Relaxed structures from a DFT study of the aqueous equilibrium [Co(C2O4)(H2O)4] + C2O4²⁻ ⇌ [Co(C2O4)2(H2O)2]²⁻ + 2 H2O; ligand, in any protonation state: oxalate

They can include metastable forms and fragments. Learned potentials proposed many of the starting structures.

A dissolved species (4 C, 1 Co, 6 H and 11 O atoms, charge -2, quartet), relaxed in B3LYP-D4 in a continuum of water:
22
pbc="F F F"
Co 0.468 0.049 0.204
O -3.742 -2.614 -1.052
C -2.881 -1.708 -1.073
O -3.057 -0.502 -1.422
C -1.432 -2.045 -0.662
O -0.992 -1.449 0.375
O -0.76 -2.8 -1.399
O -0.191 1.203 1.806
C 0.431 2.303 1.968
O 0.193 3.15 2.843
C 1.596 2.569 0.947
O 1.758 1.665 0.061
O 2.269 3.606 1.054
O -0.84 0.997 -1.227
O 1.72 -1.014 1.624
O 1.401 -1.105 -1.357
H -1.071 1.903 -0.972
H -1.708 0.502 -1.313
H 2.374 -0.45 2.069
H 2.231 -1.741 1.235
H 1.437 -0.646 -2.211
H 0.797 -1.874 -1.498

A dissolved species (4 C, 1 Co, 4 H and 10 O atoms, charge -2, quartet), relaxed in B3LYP-D4 in a continuum of water:
19
pbc="F F F"
Co -0.27 -0.44 -0.018
O -1.439 -1.856 0.773
C -2.334 -2.366 0.007
O -3.127 -3.255 0.331
C -2.372 -1.771 -1.444
O -1.499 -0.872 -1.672
O -3.216 -2.195 -2.248
O 0.855 2.944 1.331
C 1.842 2.294 1.793
O 2.714 2.718 2.579
C 1.947 0.84 1.28
O 0.951 0.08 1.545
O 2.928 0.514 0.582
O 1.396 -0.985 -1.156
O -0.82 1.55 -0.174
H 2.174 -0.558 -0.721
H 1.418 -0.736 -2.094
H -0.206 2.15 0.355
H -0.943 1.945 -1.05

A dissolved species (4 C, 1 Co, 8 H and 12 O atoms, charge -2, quartet), relaxed in B3LYP-D4 in a continuum of water:
25
pbc="F F F"
Co -0.007 0.081 0.019
O 2.913 -2.259 1.075
C 2.564 -1.924 2.247
O 3.223 -2.078 3.298
C 1.166 -1.278 2.332
O 1.047 -0.132 1.779
O 0.232 -1.925 2.85
O -2.843 2.5 -1.095
C -2.516 2.124 -2.261
O -3.175 2.281 -3.311
C -1.146 1.421 -2.338
O -1.065 0.29 -1.75
O -0.192 2.015 -2.885
O 1.479 1.475 -0.745
O -1.499 -1.282 0.795
O -1.071 1.786 0.783
O 1.111 -1.586 -0.787
H 1.143 1.728 -1.637
H 2.329 1.036 -0.904
H -1.106 -1.628 1.631
H -1.638 -2.06 0.233
H -1.779 2.082 0.137
H -1.538 1.583 1.608
H 1.811 -1.885 -0.133
H 0.555 -2.365 -0.944

A dissolved species (4 C, 1 Co, 6 H and 11 O atoms, charge -2, quartet), relaxed in B3LYP-D4 in a continuum of water:
22
pbc="F F F"
Co 0.238 0.004 -0.293
O -2.71 -0.081 2.067
C -2.307 -1.18 1.601
O -1.73 -2.096 2.246
C -2.482 -1.404 0.087
O -1.532 -1.006 -0.669
O -3.524 -1.958 -0.312
O 0.182 1.09 -2.069
C 1.134 1.922 -2.227
O 1.281 2.681 -3.197
C 2.195 1.951 -1.067
O 1.956 1.162 -0.095
O 3.169 2.715 -1.16
O -0.808 1.518 0.853
O 1.261 -1.556 -1.433
O 0.765 -1.126 1.475
H -0.239 1.99 1.48
H -1.536 1.121 1.387
H 1.511 -2.322 -0.891
H 2.089 -1.249 -1.834
H 0.003 -1.619 1.855
H 1.085 -0.558 2.195

A dissolved species (4 C, 1 Co, 4 H and 10 O atoms, charge -2, quartet), relaxed in B3LYP-D4 in a continuum of water:
19
pbc="F F F"
Co -0.102 0.142 0.194
O 1.521 -0.783 1.114
C 1.528 -2.057 1.061
O 2.401 -2.797 1.542
C 0.303 -2.704 0.317
O -0.539 -1.877 -0.163
O 0.231 -3.941 0.241
O 0.654 0.343 -1.756
C -0.139 0.903 -2.58
O 0.108 1.156 -3.771
C -1.548 1.29 -1.998
O -1.714 1.037 -0.76
O -2.39 1.806 -2.751
O -1.173 0.073 2.075
O 0.63 2.119 0.732
H -1.375 0.94 2.463
H 0.889 2.658 -0.033
H -0.694 -0.411 2.767
H 1.411 2.102 1.308

A dissolved species (4 C, 1 Co, 2 H and 9 O atoms, charge -2, quartet), relaxed in B3LYP-D4 in a continuum of water:
16
pbc="F F F"
Co -0.095 0.027 0.014
O 1.354 1.365 -0.576
C 1.183 2.56 -0.156
O 1.931 3.521 -0.379
C -0.106 2.773 0.717
O -0.819 1.725 0.887
O -0.355 3.897 1.171
O 0.342 -1.4 -1.398
C -0.571 -2.277 -1.575
O -0.526 -3.218 -2.378
C -1.842 -2.098 -0.669
O -1.805 -1.086 0.113
O -2.772 -2.908 -0.759
O 1.005 -0.805 1.612
H 1.82 -0.336 1.855
H 1.254 -1.74 1.522

A dissolved species (4 C, 1 Co, 6 H and 11 O atoms, charge -2, quartet), relaxed in B3LYP-D4 in a continuum of water:
22
pbc="F F F"
Co -0.303 0.258 -0.169
O 0.452 1.482 -1.68
C 0.663 2.691 -1.339
O 1.093 3.59 -2.08
C 0.336 3.032 0.162
O -0.135 2.066 0.848
O 0.544 4.182 0.578
O 1.665 -0.302 0.292
C 2.192 -1.413 0.631
O 3.385 -1.567 0.958
C 1.274 -2.65 0.624
O 1.183 -3.283 -0.462
O 0.647 -2.904 1.688
O -2.331 0.843 -0.697
O -0.63 -1.426 -1.476
O -1.143 -0.824 1.488
H -3.025 0.301 -0.288
H -2.527 1.755 -0.428
H -0.005 -2.168 -1.306
H -1.515 -1.813 -1.382
H -1.253 -0.272 2.277
H -0.568 -1.578 1.762

A dissolved species (4 C, 1 Co, 4 H and 10 O atoms, charge -2, quartet), relaxed in B3LYP-D4 in a continuum of water:
19
pbc="F F F"
Co -0.084 -0.141 0.119
O -1.554 1.223 0.667
C -1.138 2.396 0.947
O -1.85 3.356 1.279
C 0.42 2.595 0.854
O 1.076 1.574 0.469
O 0.902 3.701 1.148
O 1.398 -1.481 -0.455
C 1.671 -1.497 -1.7
O 2.526 -2.214 -2.244
C 0.823 -0.511 -2.586
O -0.007 0.213 -1.948
O 1.01 -0.496 -3.814
O -1.573 -1.689 -0.187
O 0.134 -0.726 2.196
H -1.205 -2.507 -0.559
H -2.053 -1.964 0.611
H -0.106 -1.646 2.393
H -0.392 -0.188 2.81

A dissolved species (4 C, 1 Co, 2 H and 9 O atoms, charge -2, quartet), relaxed in B3LYP-D4 in a continuum of water:
16
pbc="F F F"
Co 0.193 0.031 -0.089
O 1.33 -2.179 3.084
C 1.153 -1.419 2.125
O 0.115 -1.398 1.374
C 2.274 -0.375 1.759
O 2.013 0.38 0.759
O 3.309 -0.342 2.434
O -1.739 -0.518 -0.761
C -2.523 0.468 -0.94
O -3.693 0.412 -1.351
C -1.905 1.868 -0.593
O -0.692 1.832 -0.175
O -2.583 2.893 -0.728
O 0.864 -0.683 -1.936
H 1.671 -0.285 -2.302
H 0.213 -0.684 -2.657

A dissolved species (4 C, 1 Co, 4 H and 10 O atoms, charge -2, quartet), relaxed in B3LYP-D4 in a continuum of water:
19
pbc="F F F"
Co 0.442 -0.123 0.026
O 2.396 -0.553 0.17
C 2.712 -1.767 0.44
O 3.864 -2.195 0.562
C 1.491 -2.736 0.617
O 0.353 -2.188 0.459
O 1.701 -3.928 0.888
O -2.259 1.786 -1.568
C -1.749 2.222 -0.502
O -2.29 2.238 0.636
C -0.294 2.726 -0.586
O 0.622 1.851 -0.382
O -0.082 3.922 -0.842
O -0.794 0.158 1.695
O -0.731 -0.546 -1.66
H -1.329 -0.609 1.955
H -1.425 0.901 1.536
H -1.268 -1.352 -1.6
H -1.358 0.194 -1.842

A dissolved species (4 C, 1 Co, 4 H and 10 O atoms, charge -2, quartet), relaxed in B3LYP-D4 in a continuum of water:
19
pbc="F F F"
Co 0.374 -0.301 -0.09
O 0.143 -2.346 0.195
C 0.637 -3.07 -0.732
O 0.63 -4.308 -0.772
C 1.303 -2.267 -1.904
O 1.28 -0.994 -1.761
O 1.797 -2.873 -2.861
O -0.564 2.456 2.221
C -0.78 2.584 0.985
O -1.902 2.569 0.416
C 0.461 2.712 0.08
O 0.966 1.615 -0.353
O 0.906 3.842 -0.177
O 0.43 -0.114 2.022
O -1.696 -0.075 -0.435
H -0.155 -0.735 2.486
H -1.976 0.862 -0.315
H 0.149 0.788 2.308
H -2.005 -0.347 -1.313

A dissolved species (4 C, 1 Co, 4 H and 10 O atoms, charge -2, quartet), relaxed in B3LYP-D4 in a continuum of water:
19
pbc="F F F"
Co 0.154 -0.116 0.172
O -0.914 0.193 1.926
C -2.183 0.212 1.802
O -2.997 0.398 2.72
C -2.718 -0.029 0.342
O -1.819 -0.171 -0.548
O -3.944 -0.062 0.15
O 0.362 1.86 -0.496
C 1.002 1.994 -1.589
O 1.269 3.07 -2.149
C 1.476 0.651 -2.257
O 1.191 -0.409 -1.608
O 2.084 0.697 -3.338
O 0.129 -2.248 0.597
O 2.043 0.025 1.226
H 2.225 -0.712 1.832
H 0.596 -2.787 -0.062
H -0.764 -2.625 0.648
H 2.809 0.061 0.631

A dissolved species (4 C, 1 Co, 2 H and 9 O atoms, charge -2, quartet), relaxed in B3LYP-D4 in a continuum of water:
16
pbc="F F F"
Co 0.083 0.038 -0.041
O 0.942 -0.429 -1.834
C 0.849 -1.658 -2.178
O 1.283 -2.148 -3.228
C 0.116 -2.581 -1.14
O -0.309 -1.98 -0.094
O -0.005 -3.789 -1.38
O 1.027 1.822 0.264
C 0.983 2.265 1.463
O 1.476 3.329 1.858
C 0.228 1.337 2.482
O -0.254 0.267 1.976
O 0.146 1.679 3.668
O -1.814 0.698 -0.685
H -2.374 0.035 -1.122
H -2.375 1.113 -0.009

A dissolved species (4 C, 1 Co, 6 H and 11 O atoms, charge -2, quartet), relaxed in B3LYP-D4 in a continuum of water:
22
pbc="F F F"
Co 0.095 0.468 0.194
O -1.063 1.492 1.571
C -1.884 2.33 1.071
O -2.654 3.061 1.713
C -1.888 2.406 -0.5
O -1.046 1.647 -1.081
O -2.68 3.178 -1.063
O -0.625 -2.969 -1.595
C 0.598 -2.88 -1.919
O 1.193 -3.554 -2.787
C 1.39 -1.829 -1.116
O 1.063 -0.612 -1.308
O 2.232 -2.224 -0.279
O 1.329 -0.517 1.66
O 1.608 2.021 0.088
O -1.377 -1.149 0.237
H 0.831 -1.034 2.312
H 1.845 -1.179 1.137
H 2.35 1.894 0.702
H 1.266 2.909 0.281
H -1.44 -1.59 1.098
H -1.142 -1.869 -0.418

A dissolved species with 12 outer waters (4 C, 1 Co, 28 H and 22 O atoms, charge -2, quartet), relaxed in B3LYP-D4 in a continuum of water:
55
pbc="F F F"
Co 0.654 0.688 0.719
O 2.166 -0.678 1.23
C 1.727 -1.84 1.46
O 2.304 -2.699 2.161
C 0.341 -2.178 0.81
O -0.259 -1.178 0.303
O -0.067 -3.351 0.826
O 1.172 1.003 -1.311
C 0.27 1.547 -2.029
O 0.354 1.797 -3.24
C -1.039 1.924 -1.26
O -1.004 1.722 -0.008
O -2.014 2.373 -1.89
O -0.053 0.623 2.734
O 1.924 2.308 1.266
H -0.833 1.218 2.829
H 2.669 2.38 0.625
H 0.663 0.953 3.322
H 2.304 2.08 2.144
O 2.663 -1.095 -2.51
H 2.146 -0.485 -1.948
H 2.734 -0.581 -3.342
O -4.206 0.841 -0.915
H -3.687 -0.001 -0.923
H -3.554 1.511 -1.205
O 3.566 -1.146 4.129
H 3.214 -1.738 3.423
H 4.521 -1.109 3.967
O -2.627 -1.397 -1.067
H -2.862 -2.304 -0.776
H -1.768 -1.25 -0.605
O -6.092 0.698 -2.908
H -6.939 0.562 -2.46
H -5.426 0.743 -2.177
O 2.492 0.77 -4.645
H 1.756 1.192 -4.138
H 3.225 1.402 -4.592
O -2.612 -4.006 -0.01
H -3.134 -4.138 0.796
H -1.704 -3.775 0.31
O -2.276 2.217 2.358
H -2.028 2.113 1.411
H -3.116 1.743 2.453
O 2.38 1.324 3.824
H 2.573 1.839 4.622
H 2.842 0.455 3.944
O 1.404 -5.074 3.227
H 1.654 -4.229 2.783
H 0.615 -5.369 2.749
O 3.638 2.171 -0.878
H 3.753 2.985 -1.39
H 2.847 1.736 -1.266
O -2.799 1.472 -4.404
H -2.445 1.801 -3.547
H -2.023 1.429 -4.981

A dissolved species with 12 outer waters (4 C, 1 Co, 28 H and 22 O atoms, charge -2, quartet), relaxed in B3LYP-D4 in a continuum of water:
55
pbc="F F F"
Co 0.169 0.414 0.132
O 2.023 -0.349 0.715
C 2.26 -1.556 0.395
O 3.252 -2.217 0.743
C 1.163 -2.233 -0.494
O 0.146 -1.518 -0.737
O 1.34 -3.403 -0.888
O 0.758 1.171 -1.741
C -0.155 1.723 -2.418
O -0.012 2.233 -3.55
C -1.571 1.754 -1.752
O -1.636 1.174 -0.622
O -2.506 2.325 -2.335
O -0.767 -0.352 1.877
O 0.451 2.309 1.154
H -1.095 0.396 2.427
H 1.25 2.202 1.725
H -0.206 -0.93 2.462
H -0.302 2.409 1.779
O 1.875 -5.209 1.259
H 1.736 -4.591 0.512
H 2.512 -4.748 1.824
O -4.878 2.996 -1.08
H -4.034 2.759 -1.539
H -4.862 3.962 -1.015
O -1.77 2.044 2.804
H -2.008 2.38 3.681
H -2.608 1.997 2.279
O 2.5 2.205 -4.677
H 1.601 2.21 -4.267
H 2.389 2.679 -5.514
O -1.416 -1.469 -3.013
H -1.371 -2.329 -3.456
H -0.858 -1.574 -2.21
O -3.744 1.512 1.012
H -4.336 2.101 0.497
H -2.994 1.366 0.379
O -1.73 3.388 -5.36
H -1.199 2.964 -4.645
H -2.627 3.43 -4.997
O 3.423 -1.73 3.453
H 3.541 -1.891 2.488
H 3.85 -2.483 3.888
O 2.775 1.585 2.467
H 2.653 1.298 3.385
H 2.681 0.764 1.929
O -3.412 -1.305 1.406
H -3.776 -0.408 1.267
H -2.459 -1.125 1.549
O 3.813 -4.347 -1.798
H 2.982 -3.983 -1.421
H 4.501 -4.044 -1.187
O 0.676 -2.007 3.415
H 1.656 -1.893 3.487
H 0.357 -2.054 4.328
